Relaxed point defects in W2C (Pbcn)

Each is one defect in a periodic cell, named by the atoms that it adds and removes. Nearby atoms may have rearranged, and its site needn't be the most stable one. Unless it was free, the lattice is the bulk crystal's, which may come from another functional.

As in place of one W atom (AsC16W31), relaxed in r2SCAN:
48
Lattice="-4.7155 6.0794 5.2075 -4.7155 6.0794 -5.2075 -4.7155 -6.0794 -5.2075" pbc="T T T"
W -8.234 2.348 -7.361
W -8.212 -0.809 -7.348
C -7.09 0.762 -6.532
C -9.431 3.809 -6.482
W -5.902 2.282 -5.654
W -5.948 5.257 -5.667
W -5.938 -3.76 -5.601
W -5.874 -0.762 -5.639
W -10.643 2.299 -5.625
W -10.592 5.345 -5.634
W -8.279 0.763 -4.795
W -8.215 3.764 -4.769
C -7.073 -0.725 -3.922
C -9.428 2.293 -3.904
C -4.705 2.317 -3.914
C -11.754 5.347 -3.884
C -7.074 5.347 -3.89
C -4.74 -3.69 -3.849
W -5.825 0.741 -3.079
W -5.946 -2.26 -2.981
W -10.619 3.755 -3.004
W -5.907 3.8 -3.024
W -10.514 6.733 -2.978
W -5.853 6.847 -3.015
W -8.259 -0.715 -2.196
W -3.572 -0.726 -2.197
W -8.17 2.303 -2.205
W -3.495 2.29 -2.188
W -8.288 5.341 -2.166
W -8.22 8.373 -2.184
C -7 0.758 -1.359
C -2.346 0.751 -1.296
C -9.397 3.758 -1.291
C -4.727 3.754 -1.287
C -7.05 6.826 -1.31
C -9.399 9.87 -1.316
W -5.925 2.292 -0.451
W -5.842 5.341 -0.431
As -8.716 0.554 0.299
W -3.558 0.759 0.431
W -3.498 3.788 0.435
W -8.251 6.843 0.431
W -8.191 9.867 0.43
W -8.247 3.848 0.456
C -4.743 2.269 1.304
C -7.044 5.353 1.308
W -5.921 3.768 2.167
W -5.859 6.837 2.185

As in place of one C atom (AsC15W32), relaxed in r2SCAN:
48
Lattice="-4.7155 6.0794 5.2075 -4.7155 6.0794 -5.2075 -4.7155 -6.0794 -5.2075" pbc="T T T"
W -8.253 -0.76 -7.39
W -8.168 2.218 -7.145
C -6.99 0.67 -6.457
C -9.392 3.786 -6.412
W -5.979 -3.861 -5.874
W -5.878 -0.812 -5.606
W -10.644 2.254 -5.577
W -5.913 2.293 -5.598
W -5.894 5.32 -5.628
W -10.53 5.379 -5.588
W -8.26 0.732 -4.744
W -8.216 3.799 -4.726
As -4.716 -3.389 -3.906
C -7.082 -0.783 -3.877
C -9.431 2.278 -3.906
C -4.716 2.293 -3.906
C -11.795 5.356 -3.917
C -7.067 5.356 -3.894
W -10.646 3.799 -3.085
W -5.862 0.712 -3.032
W -5.898 3.793 -3.026
W -10.585 6.839 -3.024
W -5.865 6.774 -2.985
W -6.247 -2.201 -2.59
W -3.553 -0.812 -2.205
W -8.375 -0.673 -2.171
W -8.219 2.254 -2.235
W -3.518 2.293 -2.213
W -8.333 5.379 -2.224
W -8.278 8.336 -2.138
C -2.441 0.67 -1.354
C -9.47 3.786 -1.399
C -7.063 0.745 -1.309
C -4.69 3.79 -1.318
C -7.083 6.824 -1.295
C -9.456 9.869 -1.285
W -5.868 2.256 -0.466
W -5.771 5.407 -0.432
W -7.9 3.878 -0.013
W -8.281 0.695 0.381
W -3.561 0.759 0.42
W -3.493 3.765 0.399
W -8.285 6.791 0.429
W -8.248 9.872 0.422
C -4.716 2.306 1.302
C -7.065 5.296 1.273
W -5.887 6.812 2.14
W -5.938 3.765 2.205
